Relaxed structures from a DFT study of the etch step F2(g) → F (on 1 Mg and 1 O) + F (on 1 Mg) (F2 breaking its F-F bond) on bare MgO(100)

They can include metastable forms, forms that only their symmetry keeps from distorting, and reference structures, such as a clean host or a free molecule. Many lattices were held, and may come from another functional. Learned potentials proposed many of the starting structures, and made any amorphous part.

A slab (2 F, 48 Mg and 48 O atoms), relaxed in r2SCAN+rVV10 with the first 32 atoms held:
98
Lattice="11.8655 0 0 0 11.8655 0 0 0 20" pbc="T T F"
O 1.464 1.476 6
O 4.431 1.476 6
O 7.397 1.476 6
O 10.364 1.476 6
Mg 2.948 2.96 6.04
Mg 5.915 2.96 6.04
Mg 8.881 2.96 6.04
Mg 11.847 2.96 6.04
O 1.464 4.442 6
O 4.431 4.442 6
O 7.397 4.442 6
O 10.364 4.442 6
Mg 2.948 5.926 6.04
Mg 5.915 5.926 6.04
Mg 8.881 5.926 6.04
Mg 11.847 5.926 6.04
O 1.464 7.408 6
O 4.431 7.408 6
O 7.397 7.408 6
O 10.364 7.408 6
Mg 2.948 8.892 6.04
Mg 5.915 8.892 6.04
Mg 8.881 8.892 6.04
Mg 11.847 8.892 6.04
O 1.464 10.375 6
O 4.431 10.375 6
O 7.397 10.375 6
O 10.364 10.375 6
Mg 2.948 11.859 6.04
Mg 5.915 11.859 6.04
Mg 8.881 11.859 6.04
Mg 11.847 11.859 6.04
Mg 10.406 1.434 8.034
O 8.886 0.013 8.134
O 11.837 0.001 8.08
Mg 4.419 1.473 8.111
Mg 7.391 1.476 8.13
O 2.94 2.958 8.116
O 5.918 2.966 8.117
O 11.826 2.953 8.135
Mg 1.471 4.444 8.108
Mg 4.42 4.446 8.116
Mg 10.365 4.449 8.131
Mg 7.373 4.466 8.112
O 2.947 5.923 8.11
O 5.91 5.931 8.111
O 8.874 5.92 8.118
O 11.842 5.92 8.115
Mg 1.468 7.416 8.115
Mg 4.428 7.412 8.11
Mg 7.395 7.421 8.117
Mg 10.366 7.42 8.112
O 2.958 8.883 8.105
O 5.917 8.892 8.11
O 8.882 8.899 8.117
O 11.847 8.886 8.117
Mg 1.45 10.389 8.13
Mg 4.425 10.372 8.115
Mg 7.395 10.368 8.108
O 2.954 11.858 8.117
O 5.921 11.864 8.115
Mg 1.439 1.437 8.152
O 8.902 2.937 8.165
Mg 10.402 10.4 8.153
O 1.44 1.478 10.235
O 4.421 1.476 10.222
O 10.172 1.652 10.213
Mg 2.939 2.95 10.194
Mg 0.047 3.023 10.191
Mg 5.865 2.962 10.193
Mg 8.744 3.095 10.225
O 4.417 4.443 10.227
O 1.466 4.454 10.222
O 7.353 4.486 10.234
Mg 2.944 5.927 10.189
Mg 5.895 5.944 10.192
Mg 11.846 5.945 10.193
Mg 8.876 5.972 10.193
O 1.466 7.392 10.222
O 4.434 7.407 10.226
O 7.397 7.422 10.229
O 10.363 7.417 10.224
Mg 2.962 8.878 10.19
Mg 5.915 8.897 10.19
Mg 8.892 8.9 10.196
Mg 11.862 8.879 10.198
O 1.531 10.311 10.19
O 4.449 10.374 10.222
O 7.387 10.374 10.222
O 10.362 10.402 10.238
Mg 2.963 11.846 10.197
Mg 8.815 11.793 10.191
Mg 5.894 11.859 10.192
O 7.381 1.492 10.25
O 10.347 4.454 10.252
Mg 0.188 11.654 10.766
F 10.737 1.152 11.576
F 0.314 11.524 12.61
